Relaxed point defects in Sr3Pd2O5 (Immm)

Each is one defect in a periodic cell, named by the atoms that it adds and removes. Nearby atoms may have rearranged, and its site needn't be the most stable one. Unless it was free, the lattice is the bulk crystal's, which may come from another functional.

Pd in place of one O atom (O44Pd19Sr27, charge +2), relaxed in r2SCAN:
90
Lattice="10.5054 0 0 0 12.0619 0 5.2527 6.0309 10.4274" pbc="T T T"
Pd 0.961 2.006 0
O 1.666 4.007 1.873
O 8.639 4.024 1.897
O 1.659 12.077 1.872
O 8.629 12.059 1.893
Pd 5.122 2.011 2.047
Pd 8.916 2.009 2.004
O 5.224 4.028 1.977
O 5.425 8.039 1.975
O 5.218 12.052 1.987
Pd 1.778 6.023 2.068
Pd 8.734 6.046 2.051
Pd 5.181 6.051 2.066
O 1.971 8.043 2.102
O 9.001 8.041 2.068
Pd 5.182 10.028 2.064
Pd 8.731 10.036 2.051
Pd 1.776 10.061 2.066
Pd 1.757 2.011 2.242
Sr 6.989 4.007 3.833
Sr 7.078 8.041 3.832
Sr 6.987 12.075 3.834
Sr 3.51 4.04 3.921
Sr 10.492 4.056 3.884
Sr 3.583 8.041 3.937
Sr 10.599 8.041 3.914
Sr 3.509 12.044 3.922
Sr 10.49 12.026 3.885
O 8.743 14.071 4.012
O 5.249 6.034 4.083
O 8.792 5.99 4.06
O 12.27 5.988 4.09
O 5.249 10.046 4.082
O 8.792 10.093 4.06
O 12.271 10.097 4.09
O 5.242 14.074 4.058
O 12.373 14.072 4.235
O 7.114 8.042 6.187
O 10.501 4.017 6.336
O 7.015 4.067 6.331
O 7.017 12.017 6.33
O 10.5 12.067 6.337
O 3.536 4.065 6.36
O 3.488 8.039 6.406
O 10.494 8.042 6.361
O 3.539 12.02 6.359
Sr 5.236 5.995 6.536
Sr 8.759 6.012 6.498
Sr 5.24 10.088 6.536
Sr 8.764 10.071 6.5
Sr 5.345 14.074 6.506
Sr 8.834 14.072 6.483
Sr 12.237 6.045 6.587
Sr 12.243 10.038 6.586
Sr 12.327 14.073 6.586
Pd 7.005 8.042 8.18
O 7.214 14.073 8.313
O 10.457 6.023 8.439
Pd 10.377 8.042 8.373
Pd 14.169 8.039 8.415
O 10.483 10.061 8.439
Pd 7.03 12.053 8.353
Pd 10.431 12.084 8.355
Pd 13.984 12.077 8.367
O 10.674 14.072 8.444
O 14.254 14.072 8.351
Pd 7.029 16.094 8.354
Pd 10.434 16.061 8.354
Pd 13.982 16.067 8.368
O 6.908 6.047 8.55
O 13.876 6.027 8.528
O 6.924 10.038 8.548
O 13.893 10.054 8.521
O 10.442 8.037 10.424
O 14.604 8.045 10.423
Sr 12.148 10.105 10.424
Sr 8.765 10.17 10.424
Sr 15.594 10.518 10.423
O 10.391 12.036 10.423
O 6.953 12.197 10.424
O 13.801 12.195 10.422
Sr 8.748 14.072 10.421
Sr 12.195 14.07 10.424
Sr 15.751 14.071 10.421
O 6.948 15.947 10.423
O 13.798 15.944 10.424
O 10.384 16.108 10.423
Sr 15.586 17.623 10.422
Sr 8.76 17.975 10.424
Sr 12.137 18.035 10.425

Pd in place of one O atom (O44Pd19Sr27, charge +1, atomic moments summing to 1 μB), loosely relaxed in r2SCAN:
90
Lattice="10.5054 0 0 0 12.0619 0 5.2527 6.0309 10.4274" pbc="T T T"
O 1.66 4.036 1.88
O 8.653 4.034 1.908
O 1.648 12.047 1.88
O 8.638 12.049 1.898
Pd 5.134 2.01 2.044
Pd 8.814 2.009 2.02
O 5.219 4.027 1.984
O 5.45 8.039 1.987
O 5.208 12.053 1.994
Pd 1.827 2.01 2.087
Pd 1.809 6.04 2.064
Pd 5.2 6.049 2.064
Pd 8.713 6.056 2.062
O 2.016 8.042 2.122
O 9.024 8.042 2.081
Pd 1.807 10.043 2.063
Pd 5.202 10.029 2.064
Pd 8.711 10.028 2.061
Sr 6.987 4.023 3.849
Sr 6.983 12.059 3.849
Sr 3.498 4.03 3.909
Sr 10.519 4.021 3.851
Sr 3.611 8.04 3.944
Sr 7.084 8.042 3.874
Sr 10.622 8.041 3.918
Sr 3.495 12.052 3.91
Sr 10.517 12.059 3.851
O 8.748 14.068 4.024
O 5.266 6.033 4.088
O 8.794 5.997 4.067
O 12.284 5.991 4.09
O 5.266 10.045 4.089
O 8.791 10.088 4.067
O 12.283 10.091 4.089
O 5.249 14.073 4.057
O 12.331 14.072 4.173
O 7.078 8.041 6.246
O 10.516 4.017 6.331
O 7.028 4.062 6.33
O 7.032 12.022 6.331
O 10.519 12.068 6.331
O 3.537 4.056 6.353
O 3.494 8.038 6.395
O 10.502 8.042 6.362
O 3.543 12.029 6.352
Sr 8.746 6.021 6.511
Sr 8.752 10.062 6.513
Sr 5.371 14.073 6.5
Sr 8.864 14.072 6.474
Sr 12.338 14.072 6.545
Sr 5.261 6.029 6.567
Sr 12.232 6.027 6.571
Sr 5.267 10.053 6.57
Sr 12.24 10.056 6.57
Pd 7.079 8.041 8.332
O 7.27 14.073 8.297
O 14.284 14.073 8.34
O 10.446 6.024 8.433
Pd 10.386 8.042 8.376
Pd 14.067 8.038 8.399
O 10.477 10.06 8.432
Pd 7.062 12.072 8.357
Pd 10.451 12.082 8.356
Pd 13.966 12.088 8.357
O 10.704 14.073 8.431
Pd 7.059 16.074 8.356
Pd 10.455 16.063 8.355
Pd 13.964 16.058 8.359
O 6.897 6.016 8.538
O 13.883 6.017 8.521
O 6.916 10.066 8.539
O 13.905 10.064 8.51
Pd 5.864 8.04 10.423
O 10.534 8.038 10.424
O 14.264 8.057 10.423
Sr 8.729 10.118 10.423
Sr 12.164 10.091 10.423
Sr 15.633 10.579 10.425
O 10.383 12.031 10.423
O 6.969 12.234 10.424
O 13.805 12.215 10.422
Sr 8.77 14.073 10.423
Sr 12.194 14.07 10.423
Sr 15.755 14.072 10.425
O 6.965 15.911 10.423
O 13.806 15.923 10.424
O 10.378 16.115 10.424
Sr 15.627 17.566 10.423
Sr 8.721 18.026 10.424
Sr 12.15 18.048 10.425

One O vacancy (O44Pd18Sr27), relaxed in r2SCAN:
89
Lattice="10.5054 0 0 0 12.0619 0 5.2527 6.0309 10.4274" pbc="T T T"
Sr 0.157 3.991 0.034
Sr 3.623 3.987 0.034
Sr 7.152 4.007 0.011
O 2.02 5.997 0.006
O 5.524 5.983 0.009
O 9.031 6.027 0.011
Sr 6.977 8.04 0.013
Sr 3.442 8.089 0.04
Sr 10.498 8.062 0.047
Pd 1.713 1.764 2.027
Pd 5.256 2.005 2.044
Pd 8.772 2.002 2.043
O 1.844 3.951 2.009
O 5.45 4.013 1.973
O 8.947 4.014 1.963
Pd 1.732 6.028 2.035
Pd 5.232 6.026 2.031
Pd 8.756 6.029 2.039
O 5.077 8.045 1.957
O 8.58 8.047 1.978
O 1.651 8.108 1.994
Pd 5.26 10.059 2.036
Pd 8.767 10.063 2.037
Pd 1.682 10.303 2.027
O 5.043 12.063 2.062
O 8.532 12.064 2.062
Sr 3.405 8.085 3.844
Sr 3.512 3.987 3.855
Sr 7.043 4.012 3.884
Sr 10.558 3.97 3.862
Sr 6.924 8.044 3.874
Sr 10.447 8.072 3.86
Sr 6.905 12.065 3.905
Sr 3.463 12.061 3.967
Sr 10.366 12.064 3.961
O 5.179 6.031 4.051
O 8.708 6.032 4.061
O 12.198 6.035 4.066
O 5.198 10.035 4.072
O 8.685 10.039 4.069
O 12.164 10.214 4.069
O 12.179 13.9 4.068
O 5.209 14.087 4.079
O 8.7 14.083 4.076
O 3.421 3.979 6.337
O 10.445 3.967 6.35
O 3.452 8.09 6.338
O 6.976 8.09 6.343
O 10.48 8.086 6.34
O 6.937 3.969 6.352
O 3.479 12.057 6.388
O 6.946 12.067 6.371
O 10.423 12.069 6.389
Sr 5.124 6.035 6.477
Sr 8.656 6.029 6.495
Sr 12.157 6.029 6.506
Sr 12.295 10.076 6.542
Sr 12.158 14.044 6.543
Sr 5.305 10.043 6.56
Sr 8.796 10.045 6.552
Sr 5.171 14.079 6.569
Sr 8.662 14.072 6.566
O 6.783 6.035 8.253
O 10.345 6.031 8.3
O 13.843 6.033 8.339
Pd 7.021 8.026 8.373
Pd 10.52 8.052 8.374
Pd 14.002 8.058 8.37
Pd 7 12.06 8.407
Pd 10.475 12.059 8.416
Pd 14.015 12.057 8.41
Pd 7 16.103 8.381
Pd 10.513 16.07 8.38
Pd 13.995 16.069 8.372
O 7.233 10.041 8.501
O 10.737 10.053 8.481
O 14.253 10.052 8.499
O 6.802 14.083 8.515
O 10.272 14.069 8.51
O 13.772 14.067 8.462
Sr 5.3 6.041 10.299
Sr 8.912 6.044 10.365
Sr 12.356 6.044 10.411
O 7.244 7.906 10.418
O 10.76 7.986 10.424
O 14.242 7.979 10.42
O 14.256 16.147 10.416
O 10.769 16.168 10.423
O 7.234 16.261 10.421

One O vacancy (O44Pd18Sr27), loosely relaxed in HSE06:
89
Lattice="10.5054 0 0 0 12.0619 0 5.2527 6.0309 10.4274" pbc="T T T"
Sr 7.029 0.004 0.001
Sr 0.076 3.998 0.029
Sr 3.546 3.995 0.029
Sr 7.068 4.021 0.006
O 1.917 6.023 0.004
O 5.421 6.019 0.006
O 8.929 6.028 0.009
Sr 7.009 8.038 0.006
Sr 0.018 8.054 0.032
Sr 3.485 8.075 0.029
Pd 1.746 1.77 2.032
Pd 5.257 2.004 2.044
Pd 8.775 2.003 2.043
O 1.784 3.967 2.022
O 5.315 4.015 2.007
O 8.825 4.016 2.009
Pd 1.756 6.032 2.043
Pd 5.256 6.031 2.037
Pd 8.773 6.032 2.044
O 5.166 8.045 2.001
O 8.678 8.045 2.005
O 1.701 8.097 2.018
Pd 5.239 10.056 2.043
Pd 8.757 10.058 2.04
Pd 1.725 10.292 2.031
O 5.166 12.062 2.006
O 8.652 12.063 2.009
Sr 3.492 3.996 3.856
Sr 7.014 4.015 3.879
Sr 10.53 3.985 3.862
Sr 6.963 8.046 3.881
Sr 3.445 8.071 3.856
Sr 10.483 8.067 3.864
Sr 6.964 12.063 3.882
O 5.207 6.031 4.044
Sr 3.509 12.064 3.955
Sr 10.425 12.063 3.955
O 8.723 6.036 4.052
O 12.215 6.034 4.065
O 5.224 10.053 4.061
O 8.717 10.055 4.058
O 12.213 10.219 4.06
O 12.216 13.901 4.06
O 5.228 14.071 4.061
O 8.721 14.066 4.06
O 3.45 4 6.355
O 6.967 3.983 6.361
O 10.477 3.994 6.362
O 3.461 8.062 6.357
O 6.986 8.077 6.36
O 10.49 8.064 6.358
O 3.497 12.061 6.395
O 6.974 12.063 6.378
O 10.444 12.061 6.395
Sr 5.178 6.033 6.488
Sr 8.709 6.03 6.503
Sr 12.206 6.032 6.522
Sr 12.281 10.078 6.545
Sr 12.205 14.041 6.542
Sr 5.286 10.043 6.564
Sr 8.771 10.038 6.561
Sr 5.217 14.08 6.563
Sr 8.702 14.079 6.562
O 6.861 6.032 8.275
O 10.421 6.03 8.365
O 13.921 6.031 8.395
Pd 7.018 8.019 8.375
Pd 10.52 8.046 8.373
Pd 14 8.049 8.372
O 10.617 10.051 8.437
O 14.124 10.051 8.441
Pd 7.016 12.062 8.404
Pd 10.493 12.061 8.405
Pd 14.028 12.061 8.404
O 13.899 14.071 8.432
Pd 6.997 16.106 8.376
Pd 10.511 16.076 8.376
Pd 13.991 16.076 8.371
O 7.111 10.04 8.471
O 6.914 14.084 8.479
O 10.394 14.072 8.451
Sr 5.22 6.035 10.316
Sr 8.848 6.035 10.357
O 7.125 7.912 10.416
O 10.635 8.023 10.422
O 14.118 8.028 10.42
O 10.639 16.105 10.424
O 14.126 16.092 10.419
O 7.132 16.224 10.417

One interstitial H atom (HO45Pd18Sr27, charge +1), loosely relaxed in r2SCAN:
91
Lattice="10.5054 0 0 0 12.0619 0 5.2527 6.0309 10.4274" pbc="T T T"
O 2.238 2.02 0.001
H 3.637 2.023 0.004
O 4.724 2.02 0.004
O 8.597 1.995 0.001
Sr 0.095 4.068 0.003
Sr 7.13 4.1 0.006
Sr 3.564 4.336 0.009
O 8.826 5.998 0.001
O 1.726 6.127 0.001
O 5.289 6.165 0
O 1.698 9.932 0
O 8.76 10.083 0.001
Sr 3.477 11.759 0.009
Sr 7.03 11.993 0.003
Sr 10.481 12.006 0.008
O 5.458 4.025 1.922
O 1.74 12.047 1.931
O 5.294 12.06 1.916
Pd 1.822 2.013 2.024
Pd 5.165 2.021 2.043
Pd 8.768 2.02 2.041
O 1.942 4.039 1.958
O 8.976 4.027 1.972
O 8.479 8.033 2.003
O 8.789 12.055 1.998
Pd 5.274 6.044 2.066
Pd 8.758 6.038 2.064
Pd 1.74 6.055 2.07
O 1.431 8.036 2.064
O 4.972 8.036 2.062
Pd 1.74 10.018 2.065
Pd 5.245 10.031 2.066
Pd 8.75 10.026 2.062
Sr 7.065 4.024 3.871
Sr 10.571 4.02 3.879
Sr 3.552 4.053 3.885
Sr 3.394 8.038 3.924
Sr 6.91 8.036 3.918
Sr 10.384 8.04 3.933
Sr 3.493 12.032 3.867
Sr 7.01 12.06 3.854
Sr 10.515 12.06 3.863
O 5.3 14.078 4.04
O 12.247 14.068 4.044
O 5.252 6.01 4.089
O 8.738 6.029 4.094
O 12.25 6.026 4.095
O 8.727 10.043 4.086
O 5.234 10.066 4.084
O 12.247 10.055 4.088
O 8.775 14.081 4.06
O 3.489 4.012 6.343
O 7.006 4.05 6.343
O 10.493 4.056 6.344
O 7.009 12.035 6.335
O 10.51 12.023 6.342
O 3.493 12.058 6.336
O 6.995 8.036 6.383
O 10.549 8.047 6.393
O 3.523 8.051 6.368
Sr 5.314 10.049 6.549
Sr 8.804 10.078 6.544
Sr 5.149 14.066 6.492
Sr 8.659 14.07 6.498
Sr 12.169 14.065 6.511
Sr 5.245 6.033 6.571
Sr 8.74 6.008 6.559
Sr 12.254 6.037 6.577
Sr 12.314 10.053 6.561
O 6.745 14.07 8.332
O 10.272 14.069 8.338
O 14.001 6.026 8.443
Pd 7.085 8.043 8.403
Pd 10.417 8.054 8.392
Pd 14.031 8.053 8.389
Pd 6.987 12.079 8.358
Pd 10.524 12.065 8.363
Pd 14.011 12.07 8.365
O 13.749 14.066 8.42
Pd 6.987 16.062 8.363
Pd 10.494 16.073 8.36
Pd 14.005 16.06 8.366
O 6.941 6.02 8.522
O 10.532 6.033 8.533
O 7.197 10.068 8.498
O 10.715 10.054 8.524
O 14.233 10.06 8.464
Sr 8.706 14.069 10.414
Sr 12.204 14.084 10.424
Sr 15.682 14.066 10.418
O 10.514 15.963 10.426

One interstitial H atom (HO45Pd18Sr27, charge -1), loosely relaxed in r2SCAN:
91
Lattice="10.5054 0 0 0 12.0619 0 5.2527 6.0309 10.4274" pbc="T T T"
Pd 1.76 1.999 2.047
Pd 5.294 1.997 2.047
Pd 8.723 2 2.049
O 1.79 4.008 1.973
O 5.289 4.007 1.985
O 8.789 4.011 1.985
Pd 1.751 6.017 2.049
Pd 5.294 6.018 2.045
O 1.811 8.032 1.977
O 5.224 8.026 1.993
O 8.887 8.027 1.994
Pd 1.76 10.04 2.049
Pd 5.34 10.04 2.036
Pd 8.675 10.034 2.041
O 1.673 12.047 1.978
O 5.099 12.049 2.003
O 8.762 12.052 1.993
Pd 8.723 6.02 2.05
H 7.007 10.039 2.063
Sr 3.532 4.007 3.864
Sr 7.022 4.009 3.872
Sr 10.513 4.008 3.86
Sr 3.521 8.011 3.88
Sr 7.024 7.989 3.895
Sr 10.537 8.011 3.881
Sr 3.475 12.072 3.883
Sr 6.984 12.093 3.893
Sr 10.488 12.074 3.88
O 5.284 6.019 4.093
O 8.765 6.022 4.095
O 12.273 6.013 4.077
O 5.278 10.044 4.082
O 8.761 10.034 4.083
O 12.27 10.041 4.076
O 5.274 14.053 4.093
O 8.755 14.059 4.095
O 12.267 14.063 4.076
O 3.499 4.008 6.328
O 7.008 4.007 6.34
O 10.517 4.009 6.327
O 3.5 8.033 6.324
O 7.007 8.032 6.334
O 10.507 8.031 6.326
O 3.505 12.052 6.322
O 7.009 12.053 6.335
O 10.511 12.054 6.327
Sr 8.749 6.009 6.55
Sr 12.239 6.018 6.538
Sr 5.251 10.039 6.548
Sr 8.761 10.041 6.549
Sr 12.258 10.04 6.545
Sr 5.275 14.067 6.548
Sr 12.283 14.06 6.538
Sr 5.228 6.011 6.552
Sr 8.796 14.067 6.554
O 6.946 6.021 8.429
O 10.455 6.022 8.435
O 13.946 6.021 8.431
Pd 7.008 8.033 8.361
Pd 10.522 8.031 8.363
Pd 13.99 8.034 8.361
O 7.003 10.041 8.445
O 10.501 10.04 8.434
O 14.015 10.042 8.431
Pd 7.002 12.048 8.361
Pd 10.524 12.049 8.363
Pd 13.989 12.051 8.359
O 7.087 14.06 8.434
O 10.591 14.061 8.438
O 14.078 14.06 8.433
Pd 7.005 16.071 8.367
Pd 10.55 16.075 8.367
Pd 13.962 16.068 8.367
Sr 8.707 6.04 10.405
Sr 15.726 6.036 10.409
Sr 12.228 6.061 10.397
O 6.948 8.027 10.418
O 10.46 8.021 10.419
O 13.952 8.022 10.416
Sr 8.756 10.04 10.424
Sr 12.25 10.042 10.424
Sr 15.741 10.041 10.423
O 6.955 12.052 10.419
O 10.466 12.052 10.418
O 13.956 12.055 10.416
Sr 5.27 14.046 10.407
Sr 8.761 14.039 10.411
Sr 12.267 14.018 10.396
O 6.957 16.074 10.425
O 10.394 16.079 10.423
O 14.023 16.071 10.422

One interstitial H atom (HO45Pd18Sr27, atomic moments summing to 1 μB), loosely relaxed in r2SCAN:
91
Lattice="10.5054 0 0 0 12.0619 0 5.2527 6.0309 10.4274" pbc="T T T"
Pd 1.764 2 2.046
Pd 5.31 1.994 2.044
Pd 8.713 1.999 2.05
O 1.774 4.009 1.964
O 5.273 4.007 1.979
O 8.773 4.011 1.983
Pd 1.748 6.017 2.05
Pd 5.308 6.019 2.043
O 1.812 8.031 1.975
O 5.207 8.03 1.998
O 8.901 8.03 1.999
Pd 1.758 10.04 2.048
Pd 5.342 10.041 2.033
Pd 8.674 10.034 2.038
O 1.677 12.048 1.974
O 5.088 12.044 2.006
O 8.783 12.049 1.993
Pd 8.712 6.022 2.05
H 7.012 10.039 2.058
Sr 3.527 4.006 3.863
Sr 7.018 4.008 3.876
Sr 10.507 4.008 3.861
Sr 3.517 8.012 3.881
Sr 7.022 7.992 3.903
Sr 10.538 8.01 3.885
Sr 3.474 12.072 3.885
Sr 6.989 12.089 3.903
Sr 10.492 12.074 3.882
O 5.283 6.018 4.081
O 8.758 6.023 4.091
O 12.268 6.01 4.068
O 5.278 10.048 4.07
O 8.757 10.034 4.076
O 12.266 10.044 4.067
O 5.275 14.051 4.081
O 8.748 14.061 4.091
O 12.264 14.067 4.066
O 3.499 4.008 6.333
O 7.009 4.006 6.349
O 10.519 4.008 6.339
O 3.502 8.034 6.329
O 7.009 8.034 6.343
O 10.509 8.032 6.337
O 3.504 12.05 6.327
O 7.008 12.05 6.344
O 10.511 12.052 6.336
Sr 5.23 6.012 6.55
Sr 8.751 6.009 6.549
Sr 12.244 6.021 6.533
Sr 5.242 10.04 6.547
Sr 8.753 10.042 6.548
Sr 12.251 10.041 6.542
Sr 5.277 14.067 6.544
Sr 12.286 14.058 6.532
Sr 8.799 14.067 6.554
O 6.948 6.021 8.428
O 10.46 6.022 8.44
O 13.95 6.021 8.434
Pd 7.015 8.034 8.36
Pd 10.539 8.03 8.364
Pd 13.99 8.034 8.36
O 10.473 10.039 8.441
O 13.988 10.042 8.435
Pd 7.003 12.047 8.361
Pd 10.534 12.047 8.363
Pd 13.982 12.051 8.358
O 7.1 14.059 8.433
O 10.602 14.06 8.441
O 14.089 14.06 8.431
Pd 7.006 16.069 8.367
Pd 10.56 16.076 8.369
Pd 13.958 16.067 8.366
O 6.975 10.04 8.453
Sr 8.707 6.04 10.405
Sr 15.729 6.035 10.408
Sr 12.234 6.064 10.393
O 6.952 8.025 10.417
O 10.461 8.016 10.42
O 13.956 8.019 10.417
Sr 8.751 10.04 10.424
Sr 12.247 10.041 10.423
Sr 15.735 10.041 10.423
O 6.965 12.054 10.42
O 10.472 12.058 10.418
O 13.967 12.061 10.417
Sr 5.275 14.047 10.406
Sr 8.763 14.038 10.411
Sr 12.272 14.016 10.394
O 6.964 16.072 10.424
O 10.39 16.077 10.426
O 14.039 16.068 10.422

One interstitial Na atom (NaO45Pd18Sr27, charge +1), loosely relaxed in r2SCAN:
91
Lattice="10.5054 0 0 0 12.0619 0 5.2527 6.0309 10.4274" pbc="T T T"
O 8.535 6.123 0.021
O 8.538 9.97 0.02
O 2.056 3.995 1.949
O 5.555 4.003 1.926
O 9.026 4.011 1.944
O 1.811 8.028 1.872
O 5.139 8.028 1.9
O 8.546 12.052 1.946
Pd 1.8 1.995 2.006
Pd 5.28 2.006 2
Pd 8.783 2.001 2.034
Pd 1.819 5.993 1.983
Pd 5.255 5.991 1.98
Pd 1.813 10.063 1.984
Pd 5.246 10.062 1.986
O 1.538 12.055 1.989
O 5.037 12.062 1.983
Pd 8.774 6.014 2.062
Pd 8.761 10.047 2.065
O 8.785 8.03 2.211
Sr 6.793 8.021 3.699
Sr 10.77 8.038 3.701
Sr 3.521 8.032 3.843
Sr 3.619 4 3.873
Sr 7.104 3.987 3.862
Sr 10.626 4.005 3.857
Sr 3.452 12.057 3.872
Sr 6.944 12.053 3.855
Sr 10.462 12.068 3.857
O 5.295 5.999 4.018
O 12.357 6.014 4.022
O 5.274 10.039 4.021
O 12.344 10.035 4.018
O 5.307 14.072 4.036
O 12.319 14.075 4.037
O 8.829 6.004 4.121
O 8.804 10.047 4.123
O 8.81 14.064 4.064
Na 8.797 8.025 5.265
O 7.007 3.923 6.345
O 10.549 3.989 6.336
O 3.56 8.035 6.328
O 6.956 7.996 6.3
O 10.657 8.098 6.301
O 7.077 12.066 6.342
O 10.617 12.096 6.337
O 3.529 4.027 6.352
O 3.584 12.03 6.355
Sr 5.193 6.023 6.51
Sr 12.224 6.035 6.515
Sr 5.37 10.032 6.509
Sr 12.404 10.04 6.507
Sr 5.218 14.055 6.532
Sr 8.729 14.058 6.535
Sr 12.244 14.078 6.511
Sr 8.682 5.719 6.615
Sr 8.91 10.324 6.622
Pd 7.02 8.017 8.339
Pd 10.55 8.05 8.34
O 6.837 5.997 8.361
O 10.344 6.031 8.373
O 13.809 6.025 8.446
Pd 14.035 8.035 8.365
O 7.286 10.025 8.416
O 14.309 10.039 8.449
O 10.814 10.057 8.432
Pd 7.014 12.035 8.382
Pd 14.041 12.042 8.389
Pd 10.601 12.068 8.378
O 10.379 14.073 8.422
O 13.872 14.061 8.379
Pd 6.98 16.038 8.384
Pd 10.572 16.078 8.37
Pd 14.026 16.079 8.383
O 6.813 14.037 8.473
Sr 8.636 6.032 10.384
Sr 12.143 6.03 10.403
Sr 15.629 6.025 10.406
O 6.83 7.969 10.384
O 10.313 7.971 10.379
O 13.825 8.009 10.413
Sr 5.324 9.991 10.412
Sr 8.829 10.003 10.39
Sr 12.354 10.047 10.403
O 6.754 12.033 10.399
O 10.272 12.069 10.385
Sr 8.668 14.066 10.366
Sr 12.156 14.079 10.384
Sr 15.649 14.059 10.42
O 6.739 16.122 10.399
O 10.268 16.101 10.386

One interstitial Mg atom (MgO45Pd18Sr27, charge +2), loosely relaxed in r2SCAN:
91
Lattice="10.5054 0 0 0 12.0619 0 5.2527 6.0309 10.4274" pbc="T T T"
Sr 6.847 0.044 0.006
Sr 10.33 0.025 0.003
O 8.498 2.034 0.013
Sr 10.364 3.974 0.028
O 8.495 5.885 0.049
O 8.494 10.187 0.056
O 2.032 8.036 1.824
O 5.354 8.038 1.755
O 9.018 8.037 1.792
Pd 1.758 1.991 2.004
Pd 5.224 2.013 2.01
Pd 1.82 6.01 1.969
Pd 5.214 6.015 1.971
Pd 1.833 10.067 1.968
Pd 5.239 10.061 1.975
O 1.508 12.056 1.952
O 5.011 12.067 1.987
Pd 8.734 2.009 2.068
O 1.934 4.003 2.088
O 5.433 4.015 2.076
Pd 8.751 6.079 2.07
Pd 8.756 9.992 2.071
O 8.592 12.032 2.134
O 8.908 4.045 2.174
Sr 6.828 8.025 3.617
Sr 10.834 8.048 3.58
Sr 3.577 8.038 3.84
Sr 3.603 4.017 3.895
Sr 7.059 3.999 3.89
Sr 10.64 3.998 3.886
Sr 3.441 12.071 3.877
Sr 6.892 12.097 3.866
Sr 10.478 12.084 3.859
O 5.289 6.071 4.018
O 12.366 6.063 4.014
O 5.293 10.016 4.02
O 12.357 10.038 4.01
O 12.286 14.04 4.038
O 5.275 14.059 4.044
O 8.788 14.063 4.089
O 8.827 6.363 4.188
O 8.829 9.698 4.19
Mg 8.835 8.025 5.329
O 3.546 8.023 6.339
O 7.172 7.959 6.279
O 10.49 8.056 6.271
O 7.068 12.115 6.342
O 10.628 12.161 6.349
O 6.994 3.931 6.357
O 3.535 4.019 6.384
O 10.557 3.999 6.355
O 3.581 12.077 6.374
Sr 5.168 6.025 6.516
Sr 12.182 6.059 6.509
Sr 5.37 10.024 6.508
Sr 12.398 10.05 6.497
Sr 5.315 14.057 6.542
Sr 8.843 14.077 6.546
Sr 12.358 14.078 6.545
Sr 8.894 10.427 6.649
Sr 8.653 5.671 6.696
Pd 10.459 8.059 8.345
O 7.195 10.028 8.294
O 14.234 10.042 8.333
O 10.743 10.065 8.3
O 6.744 6.007 8.413
O 10.285 6.045 8.435
O 13.728 6.032 8.417
Pd 7.046 8.011 8.355
Pd 13.996 8.034 8.381
Pd 6.971 12.048 8.388
Pd 14.018 12.049 8.408
Pd 10.578 12.085 8.399
Pd 6.952 16.048 8.401
Pd 10.565 16.093 8.395
Pd 14.016 16.093 8.414
O 7.209 14.049 8.478
O 10.761 14.09 8.502
O 14.211 14.072 8.505
Sr 8.594 6.067 10.409
O 6.736 8.086 10.375
O 10.239 8.087 10.379
Sr 8.623 10.006 10.405
Sr 12.141 10.011 10.42
O 6.718 11.902 10.395
O 10.222 11.905 10.388
Sr 5.358 14.043 10.361
Sr 8.855 14.073 10.35
Sr 12.371 14.078 10.385
O 6.717 16.164 10.402
O 10.234 16.202 10.394

One interstitial Cu atom (CuO45Pd18Sr27, charge +1), relaxed in r2SCAN:
91
Lattice="10.5054 0 0 0 12.0619 0 5.2527 6.0309 10.4274" pbc="T T T"
Sr 3.336 8.046 0.009
Sr 10.325 8.046 0.014
Sr 6.874 8.054 0.02
O 1.977 4.016 1.9
O 5.457 4.016 1.882
O 8.964 4.011 1.886
O 1.523 8.036 1.926
Pd 1.793 2.005 1.991
Pd 5.253 2.009 1.986
Pd 8.751 2.01 2.006
Pd 1.767 6.026 2.012
Pd 5.27 6.026 2.002
Pd 8.757 6.008 2.034
O 5.025 8.038 1.952
O 8.559 8.038 2.006
Pd 1.746 10.046 2.017
Pd 5.25 10.049 2.011
Pd 8.734 10.067 2.047
O 1.986 12.054 2.04
O 5.463 12.058 2.018
O 8.973 12.066 2.039
Sr 3.593 4.018 3.836
Sr 7.058 3.978 3.809
Sr 10.627 3.975 3.803
Sr 6.92 8.043 3.823
Sr 10.443 8.041 3.815
Sr 7.093 12.099 3.844
Sr 10.652 12.098 3.835
Sr 3.443 8.046 3.857
Sr 3.631 12.053 3.864
O 5.305 6.008 4.032
O 12.308 6.017 4.037
O 5.297 10.036 4.041
O 12.293 10.028 4.046
O 5.31 14.095 4.017
O 8.832 14.102 4.045
O 12.367 14.093 4.015
O 8.816 5.934 4.069
O 8.804 10.104 4.087
O 6.999 3.89 6.331
O 10.635 3.871 6.337
O 3.561 4 6.331
O 3.556 8.062 6.327
O 6.948 8.052 6.317
O 10.593 8.069 6.321
O 3.57 12.058 6.343
O 7.014 12.164 6.342
O 10.653 12.188 6.345
Cu 8.761 8.031 6.351
Sr 8.853 5.477 6.501
Sr 5.325 5.993 6.492
Sr 12.361 6.003 6.493
Sr 5.329 10.079 6.513
Sr 12.376 10.07 6.513
Sr 8.872 10.583 6.541
Sr 5.217 14.072 6.516
Sr 8.741 14.068 6.529
Sr 12.296 14.078 6.49
O 7.182 6.009 8.255
O 10.64 6.003 8.258
O 14.171 6.026 8.319
O 7.214 10.062 8.344
Pd 6.964 8.031 8.381
Pd 10.542 8.037 8.377
Pd 14 8.042 8.358
O 10.705 10.075 8.362
O 14.22 10.054 8.438
Pd 6.959 12.087 8.393
Pd 10.609 12.117 8.407
Pd 14.016 12.07 8.378
Pd 10.597 16.028 8.401
Pd 6.944 16.052 8.386
Pd 14.001 16.07 8.369
O 6.719 14.07 8.535
O 10.234 14.073 8.525
O 13.772 14.072 8.483
Sr 8.648 6.009 10.359
Sr 12.154 6.016 10.373
Sr 15.638 6.021 10.391
O 6.732 7.956 10.39
O 10.224 7.96 10.377
O 13.735 7.957 10.398
Sr 5.278 10.035 10.392
Sr 8.78 10.05 10.357
Sr 12.294 10.051 10.375
O 6.739 12.048 10.409
O 10.25 12.069 10.404
O 13.751 12.111 10.422
O 10.247 16.146 10.403
O 13.742 16.123 10.422
O 6.734 16.172 10.407
